Relaxed point defects in Sc2InS (R-3m)

Each is one defect in a periodic cell, named by the atoms that it adds and removes. Nearby atoms may have rearranged, and its site needn't be the most stable one. Unless it was free, the lattice is the bulk crystal's, which may come from another functional.

One Sc vacancy (In12S12Sc23), relaxed in r2SCAN:
47
Lattice="-7.1469 2.0631 -7.5501 -1.7867 -7.221 -7.5501 8.9337 -19.5999 15.1001" pbc="T T T"
S -7.158 -6.189 -11.332
Sc -5.391 -5.163 -9.83
Sc -7.166 -2.087 -9.83
In -3.565 -10.353 -7.551
In -5.388 -7.195 -7.551
Sc -3.576 -12.387 -5.278
Sc -1.789 -9.272 -5.272
Sc -3.564 -6.197 -5.272
Sc -5.361 -3.095 -5.295
S -1.777 -17.538 -3.782
S -1.782 -11.341 -3.784
S -3.566 -8.248 -3.789
S -1.792 -5.168 -3.782
S -3.582 -2.068 -3.777
Sc 0.024 -16.504 -2.294
Sc -1.793 -13.414 -2.289
Sc -0.01 -10.29 -2.285
Sc -3.556 -4.148 -2.285
Sc -1.787 -1.032 -2.266
In 1.845 -15.511 -0.053
In -1.79 -9.215 -0.053
In -0.089 -6.241 -0.057
In 0.055 -18.537 -0.005
In -0.016 -12.388 -0.01
Sc 1.781 -23.729 2.306
Sc 3.564 -20.626 2.278
Sc 1.803 -17.528 2.279
Sc 0 -14.453 2.278
Sc 1.786 -11.348 2.25
Sc -0.008 -8.25 2.272
S 3.576 -22.693 3.781
S 1.782 -19.604 3.78
S 3.577 -16.503 3.775
S 1.791 -13.402 3.768
S 1.795 -7.22 3.766
Sc 5.372 -21.656 5.279
Sc 3.573 -18.569 5.255
Sc 1.786 -15.474 5.255
Sc 3.586 -12.358 5.256
In 5.395 -23.746 7.543
In 3.574 -20.591 7.543
In 1.81 -17.523 7.545
In 5.329 -17.541 7.545
In 3.555 -14.467 7.545
Sc 7.155 -22.688 9.82
Sc 5.369 -19.596 9.82
S 7.141 -18.57 11.33

One In vacancy (In11S12Sc24, net moment 1.1 μB), relaxed in r2SCAN:
47
Lattice="-7.1469 2.0631 -7.5501 -1.7867 -7.221 -7.5501 8.9337 -19.5999 15.1001" pbc="T T T"
S -7.147 -6.185 -11.358
Sc -5.37 -5.167 -9.824
Sc -7.16 -2.067 -9.824
In -3.582 -4.112 -7.55
In -5.352 -1.046 -7.55
In -3.589 -10.348 -7.547
In -5.396 -7.218 -7.547
Sc -1.783 -9.291 -5.326
Sc -3.578 -6.183 -5.326
Sc -5.359 -3.094 -5.264
Sc -3.579 -12.399 -5.248
S -1.795 -17.533 -3.762
S -1.786 -11.338 -3.788
S -3.566 -8.248 -3.819
S -1.783 -5.16 -3.807
S -3.559 -2.055 -3.772
Sc 0.02 -16.51 -2.302
Sc -1.786 -13.41 -2.272
Sc -0.008 -10.307 -2.299
Sc -1.789 -7.222 -2.315
Sc -3.57 -4.138 -2.299
Sc -1.796 -1.037 -2.226
In 0.015 -18.559 -0.004
In 1.797 -15.491 0
In 0 -12.379 0
In -1.797 -9.267 0
In -0.015 -6.198 0.004
Sc 1.796 -23.721 2.226
Sc 3.57 -20.62 2.299
Sc 1.789 -17.535 2.315
Sc 0.008 -14.45 2.299
Sc 1.786 -11.348 2.272
Sc -0.02 -8.247 2.302
S 3.559 -22.703 3.772
S 1.783 -19.597 3.807
S 3.566 -16.509 3.819
S 1.786 -13.42 3.788
S 1.795 -7.225 3.762
Sc 3.579 -12.359 5.248
Sc 5.359 -21.664 5.264
Sc 3.578 -18.575 5.326
Sc 1.783 -15.467 5.326
In 5.396 -17.539 7.547
In 3.589 -14.409 7.547
Sc 7.16 -22.691 9.824
Sc 5.37 -19.59 9.824
S 7.147 -18.573 11.358
